Relaxed structures: Cu2ZnGeS4

In Cu2ZnGeS4, one Ge atom in 5 was replaced by P, Co or Ni. All runs used one cell of 40 atoms, in which the atoms and the lattice relaxed.

Cu2ZnGeS4 (I-4), relaxed in r2SCANh:
{"group": "I-4", "cell": {"a": 5.314, "c": 10.509}, "sites": [["Cu", "2a", 0, 0, 0], ["Cu", "2d", 0, 0.5, 0.75], ["Ge", "2c", 0, 0.5, 0.25], ["S", "8g", 0.241, 0.2528, 0.1275], ["Zn", "2b", 0, 0, 0.5]]}

P substituting for Ge in Cu2ZnGeS4 (I-4), 1 in 5, spin-polarized, relaxed in r2SCAN:
{"group": "I-4", "cell": {"a": 11.872, "c": 10.519}, "sites": [["Cu", "2b", 0, 0, 0.5], ["Cu", "2c", 0, 0.5, 0.25], ["Cu", "8g", 0.0999, 0.7009, 0.9999], ["Cu", "8g", 0.1003, 0.1987, 0.7512], ["Ge", "8g", 0.0997, 0.7002, 0.5001], ["P", "2a", 0, 0, 0], ["S", "8g", 0.0473, 0.3518, 0.3775], ["S", "8g", 0.0485, 0.8472, 0.6233], ["S", "8g", 0.0515, 0.8526, 0.1221], ["S", "8g", 0.0533, 0.3485, 0.877], ["S", "8g", 0.2466, 0.7517, 0.377], ["Zn", "2d", 0, 0.5, 0.75], ["Zn", "8g", 0.0999, 0.2004, 0.2498]]}

P substituting for Ge in Cu2ZnGeS4 (I-4), 1 in 5, spin-polarized, relaxed in PBEsol:
{"group": "I-4", "cell": {"a": 11.783, "c": 10.462}, "sites": [["Cu", "2b", 0, 0, 0.5], ["Cu", "2c", 0, 0.5, 0.25], ["Cu", "8g", 0.1001, 0.1983, 0.7522], ["Cu", "8g", 0.1003, 0.7008, 0.9994], ["Ge", "8g", 0.0993, 0.7004, 0.5], ["P", "2a", 0, 0, 0], ["S", "8g", 0.0471, 0.8492, 0.6244], ["S", "8g", 0.0495, 0.3529, 0.3762], ["S", "8g", 0.0516, 0.3473, 0.8764], ["S", "8g", 0.0521, 0.8518, 0.1211], ["S", "8g", 0.2465, 0.2479, 0.6243], ["Zn", "2d", 0, 0.5, 0.75], ["Zn", "8g", 0.1, 0.2001, 0.2492]]}

P substituting for Ge in Cu2ZnGeS4 (I-4), 1 in 5, spin-polarized, relaxed in r2SCAN+rVV10:
{"group": "I-4", "cell": {"a": 11.82, "c": 10.476}, "sites": [["Cu", "2b", 0, 0, 0.5], ["Cu", "2c", 0, 0.5, 0.25], ["Cu", "8g", 0.0998, 0.7008, 0.9997], ["Cu", "8g", 0.1002, 0.1986, 0.7512], ["Ge", "8g", 0.0997, 0.7002, 0.5001], ["P", "2a", 0, 0, 0], ["S", "8g", 0.0476, 0.352, 0.3774], ["S", "8g", 0.0484, 0.8475, 0.6234], ["S", "8g", 0.0516, 0.8523, 0.1221], ["S", "8g", 0.0532, 0.3483, 0.8768], ["S", "8g", 0.2468, 0.7519, 0.3768], ["Zn", "2d", 0, 0.5, 0.75], ["Zn", "8g", 0.1, 0.2004, 0.2498]]}

Co substituting for Ge in Cu2ZnGeS4 (I-4), 1 in 5, spin-polarized, relaxed in r2SCAN:
{"group": "I-4", "cell": {"a": 11.838, "c": 10.518}, "sites": [["Co", "2a", 0, 0, 0], ["Cu", "2b", 0, 0, 0.5], ["Cu", "2c", 0, 0.5, 0.25], ["Cu", "8g", 0.0993, 0.7029, 0.0033], ["Cu", "8g", 0.1035, 0.1984, 0.7505], ["Ge", "8g", 0.1003, 0.7005, 0.5005], ["S", "8g", 0.0473, 0.3519, 0.3783], ["S", "8g", 0.0483, 0.8469, 0.6241], ["S", "8g", 0.0526, 0.3475, 0.877], ["S", "8g", 0.0526, 0.8547, 0.1214], ["S", "8g", 0.2481, 0.75, 0.3771], ["Zn", "2d", 0, 0.5, 0.75], ["Zn", "8g", 0.0939, 0.1995, 0.2473]]}

Co substituting for Ge in Cu2ZnGeS4 (I-4), 1 in 5, spin-polarized, relaxed in PBEsol:
{"group": "I-4", "cell": {"a": 11.724, "c": 10.445}, "sites": [["Co", "2a", 0, 0, 0], ["Cu", "2b", 0, 0, 0.5], ["Cu", "2c", 0, 0.5, 0.25], ["Cu", "8g", 0.1005, 0.7036, 0.0034], ["Cu", "8g", 0.1036, 0.1982, 0.7523], ["Ge", "8g", 0.0992, 0.7006, 0.5005], ["S", "8g", 0.0464, 0.8488, 0.6257], ["S", "8g", 0.0501, 0.3525, 0.3761], ["S", "8g", 0.0505, 0.3462, 0.8773], ["S", "8g", 0.0524, 0.8585, 0.1171], ["S", "8g", 0.2486, 0.2487, 0.6244], ["Zn", "2d", 0, 0.5, 0.75], ["Zn", "8g", 0.0936, 0.1984, 0.246]]}

Co substituting for Ge in Cu2ZnGeS4 (I-4), 1 in 5, spin-polarized, relaxed in r2SCAN+rVV10:
{"group": "I-4", "cell": {"a": 11.787, "c": 10.477}, "sites": [["Co", "2a", 0, 0, 0], ["Cu", "2b", 0, 0, 0.5], ["Cu", "2c", 0, 0.5, 0.25], ["Cu", "8g", 0.0995, 0.7028, 0.0032], ["Cu", "8g", 0.1033, 0.1986, 0.7504], ["Ge", "8g", 0.1003, 0.7005, 0.5005], ["S", "8g", 0.0476, 0.352, 0.378], ["S", "8g", 0.0481, 0.8472, 0.6243], ["S", "8g", 0.0522, 0.3473, 0.877], ["S", "8g", 0.0528, 0.8548, 0.1212], ["S", "8g", 0.2484, 0.7502, 0.3769], ["Zn", "2d", 0, 0.5, 0.75], ["Zn", "8g", 0.0938, 0.1994, 0.2472]]}

Ni substituting for Ge in Cu2ZnGeS4 (I-4), 1 in 5, spin-polarized, relaxed in r2SCAN:
{"group": "I-4", "cell": {"a": 11.842, "c": 10.491}, "sites": [["Cu", "2b", 0, 0, 0.5], ["Cu", "2c", 0, 0.5, 0.25], ["Cu", "8g", 0.0994, 0.7029, 0.0037], ["Cu", "8g", 0.1036, 0.198, 0.7513], ["Ge", "8g", 0.1, 0.7007, 0.5006], ["Ni", "2a", 0, 0, 0], ["S", "8g", 0.0474, 0.3516, 0.3777], ["S", "8g", 0.0482, 0.8471, 0.6246], ["S", "8g", 0.0523, 0.8554, 0.1203], ["S", "8g", 0.0527, 0.3476, 0.8772], ["S", "8g", 0.2478, 0.7504, 0.3771], ["Zn", "2d", 0, 0.5, 0.75], ["Zn", "8g", 0.0942, 0.1992, 0.2465]]}

Ni substituting for Ge in Cu2ZnGeS4 (I-4), 1 in 5, spin-polarized, relaxed in PBEsol:
{"group": "I-4", "cell": {"a": 11.74, "c": 10.439}, "sites": [["Cu", "2b", 0, 0, 0.5], ["Cu", "2c", 0, 0.5, 0.25], ["Cu", "8g", 0.0999, 0.7029, 0.0035], ["Cu", "8g", 0.1035, 0.1985, 0.7516], ["Ge", "8g", 0.0997, 0.7009, 0.5005], ["Ni", "2a", 0, 0, 0], ["S", "8g", 0.0466, 0.8488, 0.6257], ["S", "8g", 0.0494, 0.3525, 0.3764], ["S", "8g", 0.0508, 0.3463, 0.877], ["S", "8g", 0.0532, 0.8563, 0.1187], ["S", "8g", 0.2486, 0.2494, 0.6239], ["Zn", "2d", 0, 0.5, 0.75], ["Zn", "8g", 0.0935, 0.1987, 0.2459]]}

Ni substituting for Ge in Cu2ZnGeS4 (I-4), 1 in 5, spin-polarized, relaxed in r2SCAN+rVV10:
{"group": "I-4", "cell": {"a": 11.792, "c": 10.45}, "sites": [["Cu", "2b", 0, 0, 0.5], ["Cu", "2c", 0, 0.5, 0.25], ["Cu", "8g", 0.0995, 0.7027, 0.0036], ["Cu", "8g", 0.1035, 0.1983, 0.7512], ["Ge", "8g", 0.1, 0.7007, 0.5006], ["Ni", "2a", 0, 0, 0], ["S", "8g", 0.0476, 0.3517, 0.3775], ["S", "8g", 0.048, 0.8473, 0.6247], ["S", "8g", 0.0524, 0.3475, 0.8772], ["S", "8g", 0.0526, 0.8555, 0.1202], ["S", "8g", 0.2481, 0.7505, 0.3769], ["Zn", "2d", 0, 0.5, 0.75], ["Zn", "8g", 0.0941, 0.1991, 0.2465]]}
